Relaxed point defects in K2Li2SnTe4 (Ibam)

Each is one defect in a periodic cell, named by the atoms that it adds and removes. Nearby atoms may have rearranged, and its site needn't be the most stable one. Unless it was free, the lattice is the bulk crystal's, which may come from another functional.

Te in place of one K atom (K11Li12Sn6Te25, charge -4, atomic moments summing to 0.6 μB), loosely relaxed in r2SCAN+rVV10:
54
Lattice="0 12.6791 0 -9.3914 6.3396 -7.4977 -9.3914 6.3396 7.4977" pbc="T T T"
Te -7.662 14.549 -5.567
Te -8.055 8.284 -5.512
Te -10.815 17.432 -5.544
Te -11.095 11.129 -5.391
Li -12.466 16.032 -3.975
Sn -9.234 6.313 -3.754
Li -6.24 9.421 -3.764
Sn -6.332 12.676 -3.79
Li -9.414 15.642 -3.804
Li -12.546 9.296 -3.724
Sn -12.683 12.655 -3.735
Li -9.451 9.75 -3.608
Li -6.298 16.041 -3.646
Te -13.928 17.4 -2.2
Te -10.942 7.864 -2.07
Te -4.642 7.932 -2.055
Te -11.192 14.319 -2.097
Te -14.156 11.052 -2.03
Te -4.762 14.333 -2.004
Te -8.058 17.19 -1.894
Te -7.739 10.902 -1.841
K -4.795 4.809 -0.06
K -7.872 7.711 -0.063
K -4.533 11.231 -0.097
K -7.834 14.074 -0.076
K -1.602 1.64 -0.02
K -1.234 7.693 0.009
K -10.998 11.076 -0.034
Te -17.383 16.852 0.02
K -11.033 17.576 0.03
K -14.37 14.541 0.073
K -14.153 20.229 0.051
K -17.189 24.078 0.064
Te -7.992 17.169 1.845
Te -4.712 7.932 2.016
Te -14.128 11.088 2.047
Te -11.095 14.261 2.004
Te -4.765 14.297 2.026
Te -10.789 7.954 2.068
Te -7.622 11.102 2.063
Te -13.9 17.409 2.202
Li -6.301 16.043 3.634
Sn -9.081 6.328 3.741
Li -12.524 9.29 3.747
Li -9.409 9.787 3.684
Sn -12.596 12.669 3.7
Li -9.365 15.6 3.686
Li -6.228 9.371 3.798
Sn -6.175 12.694 3.806
Li -12.407 16.024 3.896
Te -11.052 11.163 5.398
Te -7.643 14.355 5.433
Te -10.653 17.346 5.48
Te -7.999 8.337 5.591

Te in place of one Li atom (K12Li11Sn6Te25, charge +1), loosely relaxed in r2SCAN+rVV10:
54
Lattice="0 12.6791 0 -9.3914 6.3396 -7.4977 -9.3914 6.3396 7.4977" pbc="T T T"
Te -7.773 7.785 -5.859
Te -11.411 11.141 -5.702
Te -10.743 17.356 -5.38
Te -7.913 13.899 -5.028
Sn -9.095 6.384 -3.987
Li -6.423 9.266 -3.962
Li -12.594 9.367 -3.801
Sn -12.681 12.751 -3.765
Li -12.519 16.123 -3.651
Te -9.361 10.78 -3.571
Li -9.455 15.639 -3.559
Li -6.335 15.994 -3.648
Sn -5.991 12.595 -3.527
Te -10.38 8.426 -2.432
Te -4.723 7.973 -2.182
Te -13.985 11.035 -2.049
Te -11.171 14.238 -1.988
Te -8.041 17.5 -1.982
Te -4.685 14.395 -1.948
Te -14.204 17.439 -1.928
Te -7.18 11.009 -1.546
K -4.943 4.961 -0.152
K -1.613 7.871 -0.168
K -17.215 23.802 -0.184
K -1.576 1.427 -0.049
K -10.925 11.211 0.049
K -14.102 14.035 -0.007
K -7.714 7.801 0.138
K -7.864 14.147 0.087
K -11.066 17.41 0.12
K -17.349 17.484 0.06
K -14.225 20.481 0.195
K -4.355 11.292 0.307
Te -10.856 7.965 1.9
Te -4.617 8.095 2.027
Te -14.062 10.947 2.028
Te -7.972 17.317 2.018
Te -14.227 17.414 2.011
Te -7.711 11.103 2.146
Te -11.104 14.186 2.059
Te -4.844 14.277 2.126
Sn -9.446 19 3.639
Li -12.515 9.264 3.681
Li -9.44 9.724 3.743
Sn -12.641 12.612 3.732
Li -12.579 16 3.668
Li -6.269 9.346 3.806
Li -9.435 15.563 3.764
Li -6.318 16.044 3.79
Sn -6.284 12.694 3.864
Te -7.985 7.902 5.346
Te -10.924 17.407 5.345
Te -11.158 11.047 5.451
Te -7.759 14.297 5.559

Te in place of one Li atom (K12Li11Sn6Te25, charge +3), loosely relaxed in r2SCAN+rVV10:
54
Lattice="0 12.6791 0 -9.3914 6.3396 -7.4977 -9.3914 6.3396 7.4977" pbc="T T T"
Te -11.168 11.088 -5.685
Te -10.613 17.326 -5.667
Te -7.598 14.316 -5.532
Te -7.317 7.504 -4.976
Li -12.622 9.267 -3.885
Li -12.411 16.044 -3.902
Sn -6.172 12.703 -3.847
Li -9.351 15.457 -3.829
Sn -12.575 12.649 -3.746
Sn -9.311 18.633 -3.685
Li -6.388 16.001 -3.579
Li -6.127 9.472 -3.397
Te -9.61 10.069 -3.405
Te -10.887 7.749 -2.273
Te -14.014 17.475 -2.187
Te -11.027 14.229 -2.137
Te -4.819 14.276 -2.051
Te -13.853 10.917 -2.001
Te -4.448 8.16 -1.767
Te -7.443 11.289 -1.765
Te -8.109 17.145 -1.784
K -14.132 14.238 -0.352
K -17.149 23.829 -0.443
K -17.21 17.58 -0.186
K -4.891 4.885 -0.076
K -14.065 20.387 -0.07
K -1.661 1.43 -0.02
K -7.733 7.754 0.047
K -1.381 7.831 -0.023
K -10.803 11.264 -0.029
K -4.456 11.252 0.164
K -7.956 14.196 0.197
K -11.1 17.44 0.242
Te -10.872 8.034 1.894
Te -4.86 14.361 1.922
Te -7.623 11.03 1.994
Te -11.217 14.224 1.974
Te -14.334 17.239 1.995
Te -4.597 7.903 2.059
Te -7.966 17.454 2.117
Te -14.779 11.768 2.294
Sn -9.449 6.442 3.718
Li -9.409 9.843 3.661
Sn -6.203 12.697 3.665
Li -9.446 15.595 3.691
Li -12.546 16.105 3.699
Li -6.267 16.071 3.749
Li -6.244 9.298 3.762
Li -12.361 9.026 3.907
Sn -12.639 12.891 3.89
Te -10.896 17.454 5.348
Te -11.225 11.064 5.354
Te -7.712 14.24 5.372
Te -8.05 8.084 5.48

Te in place of one Li atom (K12Li11Sn6Te25, charge -1), relaxed in r2SCAN+rVV10:
54
Lattice="0 12.6791 0 -9.3914 6.3396 -7.4977 -9.3914 6.3396 7.4977" pbc="T T T"
Te -7.982 7.783 -5.663
Te -11.157 11.101 -5.646
Te -10.758 17.119 -5.564
Te -7.647 14.378 -5.434
Li -12.416 9.335 -3.866
Sn -9.391 18.888 -3.933
Sn -12.476 12.637 -3.809
Sn -6.083 12.827 -3.779
Li -9.356 15.557 -3.67
Li -12.515 16.061 -3.721
Li -6.22 16.166 -3.728
Li -6.777 9.272 -3.627
Te -11.342 20.019 -2.359
Te -9.353 9.523 -2.161
Te -4.675 8.033 -2.098
Te -13.905 11.024 -2.068
Te -4.624 14.481 -2.101
Te -11.103 14.265 -2.029
Te -14.32 17.363 -2.044
Te -7.966 17.447 -2.041
Te -7.252 11.511 -1.696
K -4.756 4.941 -0.094
K -1.557 7.786 -0.063
K -17.146 23.844 -0.14
K -1.637 1.487 0.004
K -14.19 14.134 -0.042
K -14.064 20.479 0.024
K -7.91 14.37 0.051
K -11.042 17.478 0.07
K -17.339 17.565 0.134
K -7.662 7.721 0.171
K -4.424 11.238 0.201
K -10.947 11.374 0.15
Te -10.828 7.976 1.917
Te -13.976 11.12 1.997
Te -7.71 11.092 2.002
Te -4.883 14.339 1.991
Te -14.26 17.4 1.993
Te -4.598 7.964 2.07
Te -11.116 14.387 2.055
Te -7.946 17.396 2.086
Li -12.448 9.396 3.621
Li -6.303 9.304 3.713
Li -9.404 9.756 3.663
Sn -6.29 12.696 3.724
Sn -12.592 12.758 3.73
Li -12.63 16.126 3.743
Sn -9.458 19.054 3.698
Li -9.417 15.646 3.781
Li -6.242 16.069 3.777
Te -8.016 8.001 5.388
Te -11.048 11.157 5.352
Te -10.877 17.443 5.411
Te -7.719 14.298 5.468

Te in place of one Li atom (K12Li11Sn6Te25, charge -3), loosely relaxed in r2SCAN+rVV10:
54
Lattice="0 12.6791 0 -9.3914 6.3396 -7.4977 -9.3914 6.3396 7.4977" pbc="T T T"
Te -7.759 7.617 -5.641
Te -7.711 14.296 -5.358
Te -10.773 17.316 -5.378
Li -6.612 9.398 -3.863
Te -9.537 10.763 -3.889
Sn -12.114 12.671 -3.862
Li -6.146 16.125 -3.847
Sn -9.294 6.353 -3.748
Li -12.587 16.036 -3.706
Li -12.227 9.246 -3.575
Sn -6.151 12.768 -3.645
Li -9.36 15.646 -3.592
Te -4.717 8.037 -2.209
Te -13.879 11.031 -2.099
Te -7.739 17.43 -2.093
Te -4.676 14.441 -2.011
Te -14.413 17.31 -2.008
Te -10.787 7.62 -1.814
Te -11.088 14.621 -1.826
Te -7.341 11.281 -1.646
K -10.832 11.263 -0.34
K -14.113 14.035 -0.164
K -1.464 1.086 -0.087
K -14.066 20.473 -0.147
K -17.038 23.713 -0.082
K -4.884 5.084 0.039
K -7.896 14.325 0.023
K -1.617 7.73 0.117
K -7.709 7.877 0.053
K -11.007 17.47 0.114
K -4.511 11.235 0.291
K -17.425 17.396 0.261
Te -1.932 4.002 1.414
Te -4.633 8.146 1.918
Te -13.826 10.99 1.874
Te -11.152 14.297 1.983
Te -14.275 17.473 2.023
Te -10.85 7.963 2.09
Te -7.942 11.113 2.102
Te -7.942 17.352 2.076
Te -4.765 14.234 2.245
Li -6.332 9.274 3.621
Li -12.626 16.047 3.648
Li -12.488 9.398 3.736
Sn -12.611 12.708 3.679
Li -9.448 15.547 3.709
Sn -9.426 18.971 3.745
Sn -6.391 12.644 3.783
Li -6.21 16.046 3.832
Li -9.486 9.76 3.871
Te -7.961 7.924 5.399
Te -10.891 17.29 5.388
Te -11.209 11.204 5.492
Te -7.836 14.264 5.498

Te in place of one Li atom (K12Li11Sn6Te25, charge +2, atomic moments summing to 0.6 μB), loosely relaxed in r2SCAN+rVV10:
54
Lattice="0 12.6791 0 -9.3914 6.3396 -7.4977 -9.3914 6.3396 7.4977" pbc="T T T"
Te -7.86 7.907 -5.857
Te -11.356 11.145 -5.672
Te -10.679 17.366 -5.397
Te -7.983 13.686 -4.931
Li -6.361 9.27 -3.999
Sn -9.119 6.428 -3.946
Li -12.601 9.347 -3.813
Sn -12.664 12.755 -3.748
Li -12.489 16.117 -3.69
Te -9.263 10.818 -3.62
Li -9.439 15.635 -3.555
Li -6.342 15.978 -3.628
Sn -5.904 12.547 -3.499
Te -10.407 8.435 -2.396
Te -4.734 7.984 -2.156
Te -13.982 11.038 -2.055
Te -11.163 14.245 -1.975
Te -14.182 17.443 -1.98
Te -8.013 17.512 -2.003
Te -4.714 14.396 -1.92
Te -7.088 10.838 -1.577
K -1.587 7.874 -0.176
K -17.19 23.835 -0.201
K -4.943 4.969 -0.079
K -17.319 17.514 -0.066
K -1.632 1.459 -0.045
K -14.125 14.06 -0.014
K -10.973 11.201 0.088
K -7.896 14.13 0.053
K -11.039 17.435 0.072
K -7.762 7.74 0.178
K -14.186 20.47 0.153
K -4.318 11.298 0.354
Te -10.891 7.974 1.924
Te -4.593 8.064 2.006
Te -14.126 10.954 2.02
Te -8.001 17.332 2.041
Te -14.161 17.398 2.01
Te -7.689 11.075 2.112
Te -11.125 14.178 2.077
Te -4.874 14.303 2.093
Li -12.566 9.269 3.681
Li -9.508 9.78 3.698
Sn -12.688 12.609 3.721
Li -12.545 15.992 3.717
Sn -9.477 19.015 3.655
Li -6.232 9.314 3.802
Sn -6.281 12.707 3.84
Li -9.445 15.572 3.775
Li -6.323 16.061 3.783
Te -8.031 7.969 5.353
Te -10.918 17.422 5.391
Te -11.215 11.055 5.458
Te -7.754 14.305 5.548

Te in place of one Li atom (K12Li11Sn6Te25, charge -2, atomic moments summing to 0.6 μB), loosely relaxed in r2SCAN+rVV10:
54
Lattice="0 12.6791 0 -9.3914 6.3396 -7.4977 -9.3914 6.3396 7.4977" pbc="T T T"
Te -7.861 7.768 -5.57
Te -7.706 14.293 -5.365
Te -10.769 17.331 -5.389
Te -9.699 10.903 -3.904
Li -6.503 9.386 -3.835
Sn -12.162 12.654 -3.753
Li -6.188 16.109 -3.814
Sn -9.347 6.38 -3.73
Sn -6.15 12.752 -3.666
Li -12.533 16.062 -3.687
Li -12.241 9.251 -3.611
Li -9.359 15.642 -3.615
Te -4.685 8.031 -2.18
Te -13.869 11.045 -2.092
Te -7.811 17.429 -2.089
Te -4.708 14.414 -2.003
Te -14.353 17.293 -1.996
Te -10.825 7.665 -1.814
Te -11.085 14.546 -1.849
Te -7.396 11.194 -1.736
K -10.843 11.215 -0.226
K -1.528 1.151 -0.069
K -4.942 5.069 -0.08
K -14.138 14.059 -0.099
K -14.065 20.458 -0.108
K -1.569 7.741 0.007
K -7.849 14.254 0.046
K -17.091 23.789 -0.031
K -7.74 7.824 0.051
K -11.015 17.464 0.086
K -17.433 17.451 0.214
K -4.523 11.181 0.261
Te -2.033 4.17 1.333
Te -13.905 11.014 1.905
Te -4.499 8.012 1.989
Te -11.12 14.304 1.997
Te -14.255 17.456 2.015
Te -10.854 7.95 2.086
Te -7.802 11.038 2.084
Te -7.944 17.368 2.069
Te -4.739 14.229 2.219
Li -6.261 9.207 3.674
Li -12.512 9.375 3.724
Sn -12.611 12.714 3.661
Li -9.419 15.563 3.728
Li -12.594 16.061 3.663
Li -9.446 9.74 3.828
Sn -6.321 12.625 3.788
Li -6.195 16.055 3.791
Sn -9.421 18.977 3.756
Te -7.961 7.919 5.427
Te -11.183 11.188 5.417
Te -10.878 17.306 5.407
Te -7.769 14.268 5.479

Te in place of one Sn atom (K12Li12Sn5Te25, charge +2), loosely relaxed in r2SCAN+rVV10:
54
Lattice="0 12.6791 0 -9.3914 6.3396 -7.4977 -9.3914 6.3396 7.4977" pbc="T T T"
Te -7.811 14.085 -5.817
Te -10.98 11.022 -5.43
Te -10.606 17.501 -5.441
Te -7.252 8.662 -5.206
Li -6.253 15.933 -4.577
Li -9.29 15.474 -3.922
Li -12.412 9.216 -3.779
Sn -12.421 12.676 -3.752
Te -9.023 6.334 -3.748
Sn -6.721 12.684 -3.742
Li -12.411 16.145 -3.733
Li -9.286 9.879 -3.594
Li -6.248 9.432 -2.907
Te -5.22 14.573 -2.256
Te -7.297 16.732 -2.304
Te -10.607 7.864 -2.064
Te -13.862 10.992 -2.106
Te -10.976 14.335 -2.083
Te -14.179 17.419 -2.03
Te -4.55 7.821 -1.742
Te -7.824 11.268 -1.681
K -17.398 17.468 -0.304
K -14.108 14.162 -0.237
K -17.127 23.872 -0.249
K -1.506 7.686 -0.068
K -10.945 17.487 -0.134
K -14.019 20.465 -0.145
K -1.577 1.535 0.112
K -4.639 11.241 0.137
K -10.897 11.338 0.073
K -4.726 4.857 0.23
K -7.743 7.827 0.252
K -8.012 14.23 0.299
Te -13.942 11.197 1.748
Te -11.002 7.884 2.003
Te -4.797 14.285 2.025
Te -8.039 17.421 2.048
Te -4.478 8.021 2.109
Te -7.741 11.044 2.115
Te -11.258 14.374 2.106
Te -14.603 17.132 2.266
Li -12.651 9.393 3.574
Li -9.513 9.691 3.73
Sn -12.716 12.68 3.749
Sn -6.244 12.681 3.748
Li -6.262 16.094 3.7
Li -6.265 9.268 3.802
Li -9.512 15.664 3.769
Sn -9.527 19.018 3.753
Li -12.647 15.96 3.931
Te -11.258 10.987 5.39
Te -7.737 14.318 5.383
Te -8.039 7.936 5.458
Te -10.998 17.466 5.501

K in place of one Te atom (K13Li12Sn6Te23, charge +1), relaxed in r2SCAN+rVV10:
54
Lattice="0 12.6791 0 -9.3914 6.3396 -7.4977 -9.3914 6.3396 7.4977" pbc="T T T"
Te -7.751 14.339 -5.55
Te -10.961 10.847 -5.49
Te -10.425 17.902 -5.432
Sn -12.349 12.635 -3.854
Li -9.26 15.95 -3.885
Li -12.286 16.278 -3.947
Sn -6.499 12.623 -3.815
Li -12.528 9.145 -3.745
Li -6.327 16.119 -3.721
Sn -9.088 6.783 -3.408
Li -9.656 9.78 -3.309
Li -6.325 9.428 -3.239
Te -10.825 14.349 -2.32
Te -4.897 14.195 -2.219
Te -13.883 11.1 -2.137
Te -14.129 17.402 -2.137
Te -4.575 7.917 -1.964
Te -7.835 11.159 -1.88
Te -7.953 17.355 -1.864
Te -11.047 7.981 -1.762
K -13.741 14.228 -0.569
K -17.177 23.548 -0.392
K -1.89 1.48 -0.189
K -17.379 17.679 -0.238
K -4.819 4.855 0.036
K -1.497 7.778 0.028
K -4.639 11.221 0.023
K -7.915 14.213 0.018
K -10.992 17.562 -0.007
K -14.09 20.38 0.036
K -7.797 7.766 0.134
K -10.947 11.174 0.082
K -16.454 13.832 1.584
Te -4.454 7.974 2.036
Te -14.13 11.182 1.967
Te -11.157 14.322 1.954
Te -4.861 14.304 1.969
Te -14.659 17.051 2.026
Te -10.844 7.891 2.148
Te -7.708 10.946 2.072
Te -7.987 17.485 2.19
Li -12.625 9.314 3.664
Sn -6.232 12.628 3.661
Sn -12.597 12.729 3.688
Li -9.464 15.609 3.7
Li -12.646 16.064 3.669
Li -6.237 16.059 3.716
Li -6.224 9.2 3.792
Li -9.428 9.715 3.812
Sn -9.461 19.008 3.933
Te -7.722 14.229 5.334
Te -11.211 11.074 5.397
Te -10.968 17.297 5.477
Te -7.973 7.984 5.675

K in place of one Te atom (K13Li12Sn6Te23, charge +2, atomic moments summing to 0.6 μB), relaxed in r2SCAN+rVV10:
54
Lattice="0 12.6791 0 -9.3914 6.3396 -7.4977 -9.3914 6.3396 7.4977" pbc="T T T"
Te -7.745 14.333 -5.613
Te -10.807 17.524 -5.613
Te -11.015 10.908 -5.53
K -6.594 7.454 -4.653
Li -9.368 15.755 -3.93
Li -6.31 16.09 -3.869
Li -12.595 9.228 -3.802
Sn -12.429 12.631 -3.85
Sn -6.461 12.719 -3.835
Li -12.472 16.102 -3.832
Sn -9.689 19.101 -3.667
Li -9.681 9.914 -3.39
Li -5.666 9.977 -2.955
Te -10.925 14.298 -2.236
Te -4.962 14.297 -2.153
Te -7.989 17.503 -2.164
Te -13.914 11.071 -2.123
Te -14.176 17.414 -2.108
Te -4.439 7.884 -1.956
Te -11.053 7.992 -1.898
Te -7.787 11.149 -1.948
K -13.944 14.193 -0.491
K -17.178 23.697 -0.352
K -1.858 1.447 -0.217
K -17.318 17.615 -0.215
K -4.806 4.844 0.028
K -1.482 7.75 0.023
K -10.922 11.222 0.043
K -7.912 14.206 0.022
K -11.04 17.55 0.014
K -14.094 20.427 -0.002
K -7.832 7.794 0.071
K -4.652 11.248 0.183
Te -13.993 11.142 1.947
Te -11.089 14.288 1.904
Te -4.539 7.938 2.028
Te -4.876 14.308 1.976
Te -10.895 7.927 2.088
Te -7.735 10.988 2.057
Te -14.491 17.189 2.053
Te -7.984 17.456 2.068
Li -12.456 16.028 3.552
Li -12.604 9.298 3.726
Sn -12.429 12.675 3.685
Sn -6.271 12.656 3.684
Li -9.416 15.602 3.666
Li -6.272 16.076 3.701
Li -6.282 9.224 3.774
Li -9.42 9.684 3.773
Sn -9.453 19.01 3.809
Te -11.122 11.036 5.432
Te -7.734 14.268 5.362
Te -10.953 17.325 5.391
Te -8.004 7.947 5.59

K in place of one Sn atom (K13Li12Sn5Te24, charge -3), relaxed in r2SCAN+rVV10:
54
Lattice="0 12.6791 0 -9.3914 6.3396 -7.4977 -9.3914 6.3396 7.4977" pbc="T T T"
Te -7.967 8.416 -5.761
Te -10.816 16.939 -5.759
Te -11.234 11.091 -5.413
Te -7.571 14.27 -5.404
Li -6.259 9.361 -3.978
Li -12.526 15.997 -3.982
Li -9.398 9.8 -3.758
Sn -12.744 12.682 -3.752
K -9.394 6.34 -3.749
Sn -6.051 12.68 -3.749
Li -9.397 15.561 -3.743
Li -12.526 9.365 -3.516
Li -6.26 15.999 -3.522
Te -4.648 7.99 -2.145
Te -7.57 11.086 -2.096
Te -11.23 14.271 -2.088
Te -14.122 17.376 -2.146
Te -14.239 11.162 -2.01
Te -4.558 14.2 -1.997
Te -10.815 8.423 -1.738
Te -7.966 16.943 -1.734
K -4.876 4.749 -0.069
K -7.816 7.655 -0.145
K -10.966 17.702 -0.135
K -13.899 20.609 -0.059
K -1.644 7.685 -0.01
K -11.033 11.338 0.006
K -7.756 14.025 0.014
K -17.149 17.676 -0.015
K -1.576 1.32 0.134
K -4.509 11.094 0.055
K -14.266 14.27 0.066
K -17.208 24.043 0.143
Te -4.849 7.862 2.005
Te -10.757 7.99 2.009
Te -7.695 11.07 2.042
Te -11.067 14.29 2.049
Te -8.032 17.368 2.009
Te -13.951 17.502 1.996
Te -14.038 11.028 2.143
Te -4.727 14.323 2.145
Li -12.453 9.263 3.727
Li -9.387 9.708 3.738
Sn -12.526 12.68 3.748
Sn -6.245 12.681 3.749
Li -6.327 16.091 3.712
Sn -9.394 19.019 3.746
Li -6.328 9.267 3.786
Li -9.385 15.651 3.759
Li -12.455 16.096 3.769
Te -11.068 11.071 5.448
Te -8.034 7.989 5.487
Te -7.693 14.289 5.459
Te -10.758 17.371 5.483

K in place of one Sn atom (K13Li12Sn5Te24, charge -2, atomic moments summing to 0.6 μB), relaxed in r2SCAN+rVV10:
54
Lattice="0 12.6791 0 -9.3914 6.3396 -7.4977 -9.3914 6.3396 7.4977" pbc="T T T"
Te -8.004 8.393 -5.802
Te -10.778 16.952 -5.794
Te -11.235 11.079 -5.405
Te -7.561 14.281 -5.394
Li -6.257 9.375 -4.012
Li -12.531 15.988 -4.01
Li -9.393 9.841 -3.761
Sn -12.74 12.682 -3.751
Sn -6.049 12.678 -3.749
Li -9.39 15.519 -3.741
K -9.4 19.02 -3.749
Li -12.531 9.376 -3.491
Li -6.257 15.983 -3.489
Te -4.667 7.987 -2.172
Te -14.112 17.383 -2.165
Te -7.561 11.071 -2.106
Te -11.233 14.286 -2.096
Te -14.223 11.161 -2.002
Te -4.575 14.198 -1.987
Te -10.78 8.409 -1.707
Te -8.003 16.967 -1.7
K -4.848 4.755 -0.074
K -7.775 7.679 -0.124
K -11.01 17.682 -0.118
K -13.928 20.606 -0.063
K -1.648 7.661 -0.016
K -11.039 11.358 0.012
K -7.746 14.004 0.011
K -17.14 17.699 -0.014
K -1.622 1.339 0.116
K -4.538 11.097 0.062
K -14.238 14.264 0.072
K -17.162 24.019 0.122
Te -4.833 7.861 1.998
Te -10.79 7.967 2
Te -7.702 11.063 2.037
Te -11.063 14.296 2.046
Te -7.992 17.397 2.008
Te -13.967 17.5 1.987
Te -14.057 11.034 2.173
Te -4.719 14.318 2.165
Li -12.469 9.274 3.74
Li -9.386 9.706 3.737
Li -6.313 16.074 3.725
Sn -9.4 19.02 3.746
Li -6.313 9.286 3.773
Sn -12.514 12.679 3.751
Sn -6.26 12.682 3.75
Li -9.386 15.654 3.758
Li -12.47 16.085 3.757
Te -7.993 7.963 5.487
Te -11.061 11.061 5.455
Te -7.704 14.299 5.464
Te -10.79 17.395 5.493

Li in place of one Te atom (K12Li13Sn6Te23, charge -1), relaxed in r2SCAN+rVV10:
54
Lattice="0 12.6791 0 -9.3914 6.3396 -7.4977 -9.3914 6.3396 7.4977" pbc="T T T"
Li -7.693 8.696 -5.922
Te -10.971 10.973 -5.549
Te -7.75 14.307 -5.495
Te -10.64 17.638 -5.503
Sn -9.027 6.793 -3.986
Li -12.506 9.163 -3.84
Sn -6.505 12.568 -3.769
Sn -12.38 12.653 -3.815
Li -9.336 15.885 -3.811
Li -6.319 16.083 -3.753
Li -12.382 16.229 -3.792
Li -9.658 9.906 -3.412
Li -6.357 9.216 -3.225
Te -13.949 11.033 -2.223
Te -4.903 14.161 -2.206
Te -10.915 14.309 -2.162
Te -7.918 17.598 -2.176
Te -10.842 7.927 -2.081
Te -14.051 17.488 -1.971
Te -4.529 7.892 -1.886
Te -7.82 11.052 -1.846
Te -17.344 14.624 -1.043
K -1.847 1.324 -0.265
K -13.919 14.075 -0.265
K -17.355 17.942 -0.316
K -17.195 23.866 -0.213
K -10.919 17.625 -0.107
K -4.872 4.827 0.022
K -1.507 8.009 0.009
K -4.547 11.107 0.02
K -7.889 14.078 0.026
K -13.927 20.56 0.004
K -7.848 7.695 0.124
K -10.943 11.011 0.149
Te -8.013 17.097 1.699
Te -4.774 14.17 1.924
Te -14.135 11.138 1.993
Te -11.15 14.235 2.004
Te -10.852 7.912 2.074
Te -14.806 16.915 2.088
Te -4.614 8.007 2.235
Te -7.683 10.836 2.33
Li -6.254 16.073 3.471
Li -12.588 9.261 3.634
Li -9.405 15.648 3.602
Sn -8.947 6.34 3.709
Sn -6.145 12.633 3.749
Sn -12.613 12.668 3.724
Li -12.59 16.048 3.713
Li -9.43 9.475 4.044
Li -6.324 9.156 4.261
Te -7.607 14.408 5.299
Te -10.788 17.37 5.283
Te -11.224 11.041 5.454

Li in place of one Te atom (K12Li13Sn6Te23, charge +2, atomic moments summing to 0.5 μB), relaxed in r2SCAN+rVV10:
54
Lattice="0 12.6791 0 -9.3914 6.3396 -7.4977 -9.3914 6.3396 7.4977" pbc="T T T"
Li -7.853 8.511 -6.046
Te -7.762 14.229 -5.574
Te -10.87 10.894 -5.537
Te -10.563 17.726 -5.531
Li -9.247 15.847 -3.9
Li -6.274 15.959 -3.857
Li -12.475 9.159 -3.825
Sn -6.611 12.45 -3.834
Sn -12.228 12.658 -3.805
Li -12.326 16.244 -3.763
Sn -9.187 6.569 -3.67
Li -9.697 9.953 -3.296
Li -6.461 9.098 -3.186
Te -4.922 14.031 -2.34
Te -10.798 14.38 -2.181
Te -13.733 11.072 -2.122
Te -7.771 17.479 -2.082
Te -14.095 17.48 -2.024
Te -10.866 7.913 -1.945
Te -4.488 7.941 -1.869
Te -7.829 11.039 -1.797
K -17.398 17.822 -0.452
K -13.846 14.126 -0.352
K -1.992 1.439 -0.287
K -17.089 23.7 -0.237
K -1.454 7.813 -0.009
K -4.652 11.183 0.037
K -7.858 14.142 0.042
K -10.868 17.547 -0.021
K -14.032 20.508 0.038
K -4.739 4.922 0.122
K -7.742 7.806 0.187
K -10.892 11.19 0.203
Te -4.828 14.329 1.939
Te -14.12 11.194 1.991
Te -11.143 14.311 1.995
Te -15.064 16.684 2
Te -4.376 8.004 2.148
Te -10.806 7.934 2.156
Te -7.638 10.96 2.191
Te -7.91 17.555 2.193
Li -12.747 16.04 3.606
Li -12.641 9.316 3.65
Sn -12.607 12.725 3.725
Sn -6.158 12.702 3.72
Li -9.429 15.638 3.672
Li -6.153 16.139 3.707
Li -6.18 9.226 3.935
Li -9.421 9.734 3.865
Sn -9.431 19.032 3.956
Te -7.636 14.388 5.33
Te -11.237 11.04 5.424
Te -10.978 17.293 5.4
Te -7.991 8.01 5.825

Li in place of one Te atom (K12Li13Sn6Te23, charge -2, atomic moments summing to 0.6 μB), relaxed in r2SCAN+rVV10:
54
Lattice="0 12.6791 0 -9.3914 6.3396 -7.4977 -9.3914 6.3396 7.4977" pbc="T T T"
Li -7.65 8.654 -5.928
Te -7.73 14.428 -5.588
Te -10.969 10.98 -5.525
Te -10.727 17.672 -5.511
Sn -9.097 6.81 -4.007
Li -12.525 9.178 -3.864
Li -9.335 15.899 -3.887
Sn -6.479 12.56 -3.77
Sn -12.388 12.663 -3.815
Li -6.322 16.073 -3.758
Li -12.402 16.249 -3.77
Li -9.642 9.911 -3.369
Li -6.375 9.166 -3.2
Te -13.963 11.044 -2.229
Te -10.903 14.326 -2.192
Te -7.962 17.62 -2.212
Te -10.914 7.914 -2.097
Te -4.91 14.305 -2.098
Te -4.484 7.881 -1.869
Te -14.065 17.493 -1.924
Te -7.813 10.945 -1.739
Te -17.37 14.606 -1.063
K -1.87 1.348 -0.285
K -13.907 14.071 -0.248
K -17.31 17.946 -0.247
K -17.23 23.846 -0.175
K -4.864 4.777 -0.058
K -10.936 17.622 -0.099
K -1.468 8.039 0.034
K -4.577 11.141 -0.045
K -7.881 14.059 -0.028
K -13.956 20.579 0.042
K -7.872 7.715 0.105
K -10.915 10.987 0.148
Te -8.004 17.1 1.667
Te -4.795 14.16 1.918
Te -14.102 11.15 2.023
Te -11.082 14.216 1.988
Te -14.828 16.677 2.042
Te -10.863 7.915 2.095
Te -4.621 8.027 2.255
Te -7.651 10.824 2.352
Li -6.262 16.075 3.455
Li -9.391 15.656 3.584
Sn -8.942 6.334 3.702
Li -12.584 9.268 3.704
Sn -12.553 12.68 3.73
Li -12.609 16.024 3.664
Sn -6.136 12.634 3.77
Li -9.412 9.472 4.046
Li -6.318 9.167 4.294
Te -10.801 17.368 5.248
Te -7.608 14.413 5.293
Te -11.131 11.079 5.457
